Relaxed structures: Nb3MoCo2

In Nb3MoCo2, every Nb atom was replaced by Ti, Ta or W. Each began in the structure of Nb3MoCo2, and the atoms and the lattice relaxed within its symmetry.

Nb3MoCo2 (Fmm2), relaxed in r2SCAN:
{"group": "Fmm2", "cell": {"a": 4.931, "b": 8.582, "c": 8.499}, "sites": [["Co", "8b", 0.25, 0.25, 0.0941], ["Mo", "4a", 0, 0, 0.6845], ["Nb", "4a", 0, 0, 0.0015], ["Nb", "8c", 0, 0.1601, 0.3435]]}

Ti3MoCo2 (Fmm2), relaxed in r2SCAN:
{"group": "Fmm2", "cell": {"a": 4.955, "b": 8.536, "c": 8.047}, "sites": [["Co", "8b", 0.25, 0.25, 0.0937], ["Mo", "4a", 0, 0, 0.6798], ["Ti", "4a", 0, 0, 0.0025], ["Ti", "8c", 0, 0.1622, 0.3457]]}

Ti3MoCo2 (Fmm2), relaxed in PBEsol:
{"group": "Fmm2", "cell": {"a": 4.892, "b": 8.493, "c": 8.021}, "sites": [["Co", "8b", 0.25, 0.25, 0.0935], ["Mo", "4a", 0, 0, 0.6814], ["Ti", "4a", 0, 0, 0.0029], ["Ti", "8c", 0, 0.1611, 0.3449]]}

Ta3MoCo2 (Fmm2), relaxed in r2SCAN:
{"group": "Fmm2", "cell": {"a": 4.91, "b": 8.642, "c": 8.445}, "sites": [["Co", "8b", 0.25, 0.25, 0.0939], ["Mo", "4a", 0, 0, 0.683], ["Ta", "4a", 0, 0, 0.0023], ["Ta", "8c", 0, 0.161, 0.344]]}

W3MoCo2 (Fmm2), relaxed in PBEsol:
{"group": "Fmm2", "cell": {"a": 4.72, "b": 8.391, "c": 8.333}, "sites": [["Co", "8b", 0.25, 0.25, 0.0935], ["Mo", "4a", 0, 0, 0.685], ["W", "4a", 0, 0, 0.0021], ["W", "8c", 0, 0.1593, 0.3436]]}

W3MoCo2 (Fmm2), held on the lattice of Nb3MoCo2, relaxed in r2SCAN:
{"group": "Fmm2", "cell": {"a": 4.931, "b": 8.582, "c": 8.498}, "sites": [["Co", "8b", 0.25, 0.25, 0.0931], ["Mo", "4a", 0, 0, 0.686], ["W", "4a", 0, 0, 0.0021], ["W", "8c", 0, 0.1598, 0.3434]]}

W3MoCo2 (Fmm2), held on the lattice of Nb3MoCo2, relaxed in PBEsol:
{"group": "Fmm2", "cell": {"a": 4.883, "b": 8.531, "c": 8.464}, "sites": [["Co", "8b", 0.25, 0.25, 0.0933], ["Mo", "4a", 0, 0, 0.6852], ["W", "4a", 0, 0, 0.0025], ["W", "8c", 0, 0.1598, 0.3435]]}
